Relaxed structures from a DFT study of Sn on C's site at the perfect 60° dislocation in C (Fd-3m)

They can include metastable forms and reference structures, such as a clean host or a free molecule. Learned potentials proposed many of the starting structures, and made any amorphous part.

The defect in the dipole's cell (C575Sn), relaxed in r2SCAN:
576
Lattice="12.0139 -12.4428 -0.6618 14.2418 12.4428 0.4701 0 0 10.0687" pbc="T T T"
C 11.34 -0.294 -0.097
C 16.995 0.272 -0.053
C 12.987 -10.641 0.022
C 14.513 -10.134 0.041
C 10.175 -2.406 0.03
C 14.479 -2.367 0.027
C 11.55 -1.856 -0.007
C 15.9 -1.829 0.036
C 15.655 -0.303 -0.037
C 10.157 -10.104 0.052
C 10.255 -8.563 0.093
C 14.617 -8.584 0.074
C 11.712 -8.052 0.078
C 16.134 -8.089 0.108
C 11.744 -6.51 0.089
C 16.15 -6.507 0.115
C 8.887 -6.014 0.145
C 13.193 -5.991 0.081
C 8.873 -4.51 0.129
C 13.157 -4.442 0.066
C 17.611 -4.368 0.14
C 10.268 -3.953 0.081
C 14.593 -3.915 0.067
C 7.423 -2.12 0.14
C 7.454 -6.496 0.217
C 17.641 -5.975 0.156
C 19.114 -3.785 0.186
C 19.045 -2.163 0.172
C 7.206 -0.682 0.198
C 6.021 -4.04 0.324
C 20.816 -1.671 0.321
C 4.587 -4.465 0.393
C 6.043 -2.586 0.358
C 25.509 -0.261 0.428
C 21.144 -0.139 0.384
C 22.687 0.307 0.43
C 3.333 -1.864 0.52
C 22.94 1.855 0.538
C 3.575 -0.313 0.629
C 0.768 0.257 0.634
C 5.085 0.119 0.694
C 20.235 4.02 0.748
C 21.675 4.453 0.668
C 5.444 1.66 0.754
C 20.242 2.537 0.766
C 18.812 6.496 0.843
C 7.197 2.147 0.905
C 7.138 3.774 0.885
C 8.639 4.354 0.932
C 17.377 4.536 0.934
C 8.612 5.965 0.915
C 17.362 6.031 0.93
C 10.324 1.779 1.047
C 11.747 2.331 1.05
C 11.645 3.891 1.004
C 15.98 3.936 0.979
C 13.086 4.423 1.002
C 13.058 5.977 0.985
C 10.104 6.496 0.954
C 14.511 6.501 0.974
C 14.549 8.045 0.983
C 10.125 8.08 0.961
C 11.646 8.576 0.991
C 16.008 8.561 0.966
C 11.758 10.127 1.023
C 16.115 10.1 1.005
C 13.287 10.636 1.04
C 9.23 -0.343 1.147
C 10.581 0.22 1.134
C 14.646 1.834 1.113
C 16.014 2.363 1.069
C 13.501 -0.278 1.191
C 14.888 0.257 1.186
C 10.825 -10.628 1.29
C 12.31 -10.116 1.291
C 12.416 -8.57 1.325
C 13.902 -8.059 1.333
C 13.929 -6.505 1.343
C 10.997 -4.457 1.34
C 15.364 -4.42 1.345
C 12.411 -3.925 1.317
C 12.304 -2.372 1.272
C 16.724 -2.31 1.335
C 9.445 -1.923 1.285
C 13.706 -1.839 1.26
C 17.911 -0.183 1.296
C 18.956 1.925 1.251
C 9.569 -8.035 1.375
C 9.598 -6.517 1.388
C 18.392 -6.505 1.441
C 11.027 -5.995 1.355
C 15.403 -5.987 1.36
C 8.167 -4.052 1.415
C 16.831 -3.87 1.371
C 8.129 -2.585 1.358
C 18.207 -1.708 1.371
C 19.154 0.553 1.403
C 6.733 -6.006 1.517
C 6.738 -4.529 1.53
C 19.875 -4.32 1.48
C 21.41 -3.825 1.548
C 21.498 -2.254 1.584
C 23.096 -1.777 1.627
C 3.891 -3.936 1.689
C 3.961 -2.421 1.738
C 5.365 -2.01 1.701
C 23.339 -0.235 1.679
C 24.855 0.267 1.698
C 20.598 0.469 1.691
C 22.326 2.409 1.85
C 7.131 -0.624 1.897
C 5.664 -0.497 1.934
C 1.426 -0.272 1.883
C 2.948 0.227 1.909
C 20.93 1.98 1.904
C 22.375 3.93 1.888
C 3.182 1.769 1.96
C 4.774 2.239 2.009
C 4.852 3.814 2.041
C 6.38 4.309 2.111
C 19.524 4.507 2.053
C 19.527 5.99 2.06
C 7.863 6.495 2.149
C 8.032 1.68 2.228
C 9.414 3.851 2.221
C 18.107 4.004 2.178
C 10.881 4.402 2.244
C 15.25 4.445 2.241
C 10.85 5.974 2.227
C 15.227 5.989 2.224
C 12.327 6.494 2.24
C 16.655 6.531 2.194
C 12.361 8.05 2.249
C 16.692 8.04 2.205
C 8.338 0.148 2.303
C 12.512 1.814 2.343
C 16.813 1.876 2.333
C 9.511 2.282 2.262
C 13.906 2.349 2.332
C 18.153 2.482 2.323
C 13.828 3.909 2.27
C 13.849 8.563 2.253
C 13.965 10.111 2.287
C 15.455 10.625 2.288
C 11.338 -0.294 2.429
C 12.724 0.248 2.417
C 12.989 -10.64 2.538
C 14.489 -2.349 2.544
C 11.549 -1.856 2.515
C 15.692 -0.246 2.482
C 17.082 0.321 2.482
C 10.171 -10.102 2.573
C 14.512 -10.133 2.557
C 10.262 -8.56 2.611
C 14.618 -8.583 2.591
C 16.134 -8.088 2.625
C 11.717 -8.049 2.595
C 11.747 -6.507 2.606
C 16.15 -6.507 2.632
C 13.197 -5.988 2.599
C 13.16 -4.436 2.584
C 10.268 -3.955 2.603
C 14.6 -3.906 2.585
C 10.176 -2.408 2.552
C 7.385 -2.043 2.57
C 15.919 -1.801 2.553
C 7.454 -6.499 2.735
C 8.889 -6.016 2.67
C 17.642 -5.976 2.674
C 8.874 -4.518 2.657
C 17.611 -4.37 2.658
C 19.116 -3.788 2.706
C 19.046 -2.171 2.69
C 6.021 -4.025 2.835
C 20.829 -1.677 2.843
C 4.587 -4.46 2.905
C 6.04 -2.551 2.859
C 25.515 -0.261 2.944
C 21.174 -0.143 2.916
C 3.34 -1.864 3.044
C 22.71 0.304 2.956
C 0.767 0.257 3.15
C 22.962 1.859 3.062
C 3.6 -0.319 3.163
C 5.186 0.12 3.231
C 20.237 2.543 3.249
C 21.681 4.456 3.185
C 5.476 1.662 3.277
C 20.246 4.017 3.257
C 7.192 2.141 3.423
C 7.139 3.774 3.405
C 17.378 4.517 3.433
C 8.612 5.965 3.433
C 17.368 6.016 3.421
C 18.808 6.494 3.353
C 11.643 3.89 3.522
C 15.981 3.943 3.494
C 8.638 4.353 3.45
C 13.086 4.423 3.52
C 13.057 5.978 3.502
C 10.105 6.495 3.472
C 14.51 6.5 3.491
C 14.549 8.045 3.501
C 10.127 8.076 3.479
C 11.648 8.574 3.509
C 16.009 8.562 3.485
C 11.764 10.124 3.541
C 16.117 10.101 3.527
C 10.532 0.218 3.64
C 10.311 1.775 3.563
C 14.682 1.839 3.597
C 18.873 2.042 3.567
C 11.739 2.327 3.568
C 16.059 2.39 3.557
C 13.29 10.634 3.557
C 9.14 -0.363 3.655
C 13.505 -0.268 3.699
C 14.892 0.274 3.688
C 10.839 -10.627 3.807
C 12.318 -10.116 3.809
C 12.42 -8.568 3.843
C 12.415 -3.921 3.834
C 12.308 -2.367 3.788
C 16.728 -2.298 3.849
C 9.425 -1.908 3.793
C 13.71 -1.83 3.775
C 17.903 -0.164 3.812
C 13.904 -8.057 3.851
C 9.576 -8.033 3.891
C 9.602 -6.519 3.905
C 13.931 -6.503 3.86
C 11.03 -5.994 3.872
C 15.405 -5.985 3.877
C 11.001 -4.456 3.857
C 15.366 -4.415 3.862
C 8.148 -4.013 3.917
C 16.833 -3.864 3.887
C 8.093 -2.5 3.859
C 18.212 -1.697 3.884
C 18.392 -6.505 3.958
C 6.735 -5.995 4.028
C 6.735 -4.518 4.041
C 19.877 -4.321 3.997
C 21.413 -3.828 4.066
C 21.505 -2.259 4.1
C 23.105 -1.78 4.144
C 3.899 -3.935 4.205
C 5.409 -2.003 4.226
C 23.358 -0.238 4.197
C 24.867 0.266 4.217
C 20.625 0.487 4.17
C 19.135 0.606 4.195
C 3.982 -2.415 4.259
C 1.423 -0.27 4.395
C 2.938 0.228 4.418
C 20.919 2.005 4.394
C 22.326 2.419 4.353
C 22.382 3.936 4.401
C 5.761 -0.53 4.512
C 3.18 1.77 4.471
C 4.775 2.243 4.523
C 4.852 3.815 4.557
C 6.38 4.311 4.628
C 19.526 4.527 4.554
C 19.529 6.001 4.569
C 18.128 2.586 4.719
C 9.412 3.847 4.739
C 18.091 4.054 4.668
C 10.849 5.973 4.744
C 15.229 5.988 4.74
C 7.864 6.495 4.667
C 16.662 6.517 4.702
C 16.698 8.036 4.717
C 8.03 1.658 4.756
C 12.523 1.815 4.849
C 16.804 1.914 4.815
C 9.506 2.273 4.78
C 13.929 2.354 4.834
C 13.833 3.911 4.785
C 10.88 4.4 4.761
C 15.252 4.448 4.757
C 12.326 6.494 4.758
C 12.36 8.049 4.767
C 13.848 8.563 4.771
C 13.964 10.111 4.804
C 15.451 10.627 4.803
C 11.338 -0.293 4.936
C 8.39 0.106 4.891
C 12.726 0.253 4.922
C 11.55 -1.853 5.027
C 15.661 -0.232 4.977
C 17.019 0.331 4.963
C 12.992 -10.64 5.058
C 10.178 -10.101 5.082
C 14.515 -10.134 5.077
C 10.266 -8.558 5.126
C 14.619 -8.583 5.109
C 16.135 -8.088 5.143
C 11.719 -8.048 5.112
C 11.749 -6.506 5.123
C 16.152 -6.505 5.15
C 13.198 -5.985 5.116
C 13.162 -4.433 5.1
C 10.269 -3.95 5.114
C 14.601 -3.902 5.101
C 10.175 -2.404 5.064
C 14.49 -2.344 5.06
C 15.916 -1.791 5.064
C 7.458 -6.488 5.248
C 8.89 -6.008 5.177
C 17.642 -5.974 5.191
C 8.874 -4.507 5.163
C 17.613 -4.364 5.175
C 19.117 -3.783 5.222
C 19.05 -2.16 5.201
C 7.422 -2.121 5.174
C 7.205 -0.683 5.231
C 20.837 -1.669 5.348
C 4.585 -4.467 5.423
C 6.019 -4.042 5.357
C 6.042 -2.587 5.391
C 21.204 -0.13 5.402
C 25.518 -0.261 5.466
C 22.72 0.306 5.464
C 3.333 -1.862 5.554
C 22.974 1.861 5.56
C 3.575 -0.312 5.664
C 5.085 0.119 5.728
C 0.772 0.257 5.671
C 20.245 2.586 5.707
C 21.688 4.47 5.693
C 5.443 1.661 5.789
C 20.255 4.043 5.753
C 19.065 0.674 5.875
C 7.196 2.147 5.94
C 18.845 2.126 5.88
C 7.137 3.774 5.919
C 17.37 6.016 5.94
C 18.808 6.491 5.869
C 11.645 3.892 6.037
C 15.983 3.947 6.014
C 8.638 4.354 5.967
C 13.086 4.425 6.035
C 17.381 4.516 5.951
C 8.612 5.964 5.95
C 13.057 5.979 6.018
C 10.105 6.495 5.99
C 14.509 6.502 6.006
C 14.549 8.046 6.017
C 10.127 8.076 5.997
C 11.648 8.574 6.028
C 16.007 8.565 5.995
C 16.114 10.102 6.037
C 10.321 1.78 6.079
C 14.683 1.843 6.107
C 11.744 2.332 6.08
C 16.063 2.397 6.065
C 11.764 10.124 6.061
C 13.291 10.634 6.077
C 9.229 -0.342 6.18
C 13.502 -0.266 6.217
C 17.865 -0.111 6.245
C 10.579 0.221 6.167
C 14.89 0.28 6.201
C 10.829 -10.627 6.325
C 12.313 -10.115 6.328
C 12.307 -2.366 6.305
C 9.445 -1.921 6.319
C 13.71 -1.828 6.291
C 12.418 -8.568 6.361
C 13.903 -8.057 6.368
C 9.574 -8.031 6.405
C 9.601 -6.513 6.42
C 13.931 -6.501 6.377
C 11.029 -5.992 6.389
C 15.406 -5.982 6.394
C 10.999 -4.454 6.373
C 15.368 -4.41 6.378
C 8.168 -4.05 6.449
C 12.414 -3.92 6.35
C 16.837 -3.857 6.402
C 8.13 -2.584 6.392
C 16.734 -2.283 6.363
C 18.219 -1.665 6.385
C 18.392 -6.505 6.475
C 6.737 -6 6.548
C 19.875 -4.319 6.513
C 6.74 -4.525 6.563
C 21.409 -3.824 6.582
C 21.494 -2.25 6.615
C 20.543 0.524 6.595
C 3.892 -3.934 6.719
C 5.366 -2.009 6.734
C 23.096 -1.776 6.663
C 23.345 -0.233 6.714
C 24.859 0.267 6.736
C 3.962 -2.42 6.771
C 20.94 2.003 6.839
C 22.338 2.414 6.834
C 7.131 -0.623 6.931
C 1.427 -0.272 6.92
C 2.948 0.227 6.945
C 22.383 3.936 6.908
C 5.664 -0.496 6.968
C 3.182 1.769 6.996
C 4.774 2.239 7.044
C 18.168 2.506 7.139
C 4.852 3.814 7.076
C 6.381 4.309 7.145
C 19.534 4.519 7.065
C 19.532 5.998 7.086
C 18.115 4.024 7.179
C 7.863 6.496 7.183
C 16.654 6.54 7.206
C 16.691 8.045 7.227
C 8.338 0.149 7.337
C 8.032 1.681 7.262
C 16.818 1.894 7.321
C 9.511 2.282 7.296
C 13.909 2.355 7.339
C 9.415 3.851 7.256
C 13.828 3.912 7.299
C 10.882 4.402 7.278
C 15.249 4.448 7.274
C 10.85 5.974 7.262
C 15.227 5.993 7.255
C 12.327 6.494 7.275
C 12.361 8.049 7.285
C 13.85 8.563 7.289
C 13.965 10.11 7.323
C 15.456 10.625 7.323
C 12.724 0.251 7.445
C 12.514 1.816 7.359
C 11.55 -1.855 7.548
C 11.339 -0.292 7.46
C 15.687 -0.233 7.491
C 17.07 0.346 7.466
C 12.987 -10.64 7.575
C 10.159 -10.102 7.603
C 14.511 -10.133 7.593
C 10.256 -8.56 7.644
C 14.617 -8.582 7.626
C 11.714 -8.05 7.63
C 11.746 -6.507 7.64
C 13.197 -5.987 7.632
C 13.161 -4.434 7.617
C 10.269 -3.953 7.636
C 14.601 -3.902 7.617
C 10.177 -2.406 7.585
C 14.491 -2.344 7.575
C 7.386 -2.041 7.604
C 15.922 -1.79 7.579
C 16.134 -8.087 7.66
C 16.151 -6.505 7.666
C 8.891 -6.014 7.702
C 17.642 -5.974 7.707
C 8.876 -4.515 7.69
C 17.613 -4.364 7.69
C 19.114 -3.781 7.735
C 19.054 -2.15 7.718
C 7.459 -6.494 7.766
C 4.591 -4.454 7.936
C 6.025 -4.02 7.868
C 6.042 -2.548 7.893
C 20.798 -1.664 7.86
C 21.107 -0.123 7.901
C 25.511 -0.26 7.982
C 22.681 0.315 7.968
C 3.341 -1.865 8.078
C 19.074 1.868 8.071
C 22.94 1.859 8.077
C 3.601 -0.319 8.198
C 0.765 0.257 8.187
C 20.321 2.528 8.15
C 21.684 4.458 8.211
C 5.186 0.119 8.266
C 5.476 1.662 8.312
C 20.256 4.015 8.258
C 7.14 3.774 8.439
C 17.372 4.57 8.441
C 17.359 6.05 8.426
C 18.816 6.505 8.38
C 7.193 2.142 8.458
C 15.979 3.949 8.531
C 8.639 4.353 8.485
C 8.612 5.965 8.467
C 13.058 5.978 8.536
C 10.105 6.496 8.507
C 14.511 6.501 8.525
C 14.55 8.045 8.536
C 10.125 8.079 8.513
C 11.646 8.575 8.544
C 16.01 8.561 8.517
C 10.314 1.776 8.595
C 14.647 1.839 8.598
C 11.743 2.329 8.598
C 16.016 2.373 8.574
C 11.644 3.89 8.555
C 13.086 4.423 8.553
C 11.759 10.126 8.577
C 16.118 10.1 8.561
C 13.288 10.635 8.594
C 9.143 -0.362 8.69
C 13.504 -0.275 8.728
C 10.534 0.22 8.673
C 14.887 0.262 8.71
C 19.121 0.585 8.743
C 10.82 -10.628 8.842
C 12.309 -10.116 8.844
C 12.307 -2.371 8.821
C 9.427 -1.905 8.827
C 13.708 -1.837 8.807
C 17.875 -0.155 8.802
C 12.415 -8.57 8.878
C 13.901 -8.058 8.885
C 9.565 -8.04 8.926
C 9.597 -6.523 8.94
C 13.929 -6.504 8.894
C 11.027 -5.997 8.907
C 15.404 -5.986 8.91
C 10.999 -4.459 8.891
C 15.365 -4.417 8.895
C 12.413 -3.925 8.867
C 16.833 -3.865 8.918
C 8.096 -2.496 8.893
C 16.726 -2.301 8.883
C 18.208 -1.691 8.914
C 18.392 -6.504 8.991
C 19.874 -4.317 9.029
C 8.153 -4.007 8.952
C 6.752 -5.978 9.062
C 6.745 -4.507 9.075
C 21.407 -3.82 9.097
C 21.489 -2.245 9.13
C 3.901 -3.935 9.24
C 23.088 -1.774 9.175
C 23.324 -0.232 9.224
C 24.849 0.268 9.249
C 20.546 0.494 9.205
C 3.983 -2.416 9.294
C 5.41 -2.003 9.26
C 1.422 -0.271 9.43
C 20.885 1.979 9.403
C 22.297 2.407 9.387
C 22.365 3.926 9.436
C 5.761 -0.53 9.547
C 2.938 0.227 9.453
C 3.18 1.769 9.506
C 4.775 2.243 9.557
C 4.852 3.816 9.591
C 19.549 4.57 9.59
C 19.564 6.031 9.601
Sn 18.225 2.426 9.681
C 6.381 4.312 9.661
C 18.097 4.3 9.685
C 7.863 6.497 9.699
C 16.659 6.523 9.737
C 8.032 1.658 9.791
C 9.51 2.274 9.814
C 9.413 3.847 9.773
C 13.83 3.91 9.82
C 10.881 4.4 9.795
C 15.251 4.445 9.793
C 10.849 5.973 9.779
C 15.229 5.989 9.776
C 12.326 6.493 9.792
C 12.36 8.05 9.801
C 16.698 8.038 9.753
C 13.848 8.563 9.805
C 13.963 10.111 9.839
C 15.451 10.625 9.838
C 8.392 0.106 9.926
C 16.515 1.74 9.892
C 12.521 1.814 9.884
C 13.919 2.353 9.869
C 12.729 0.249 9.957
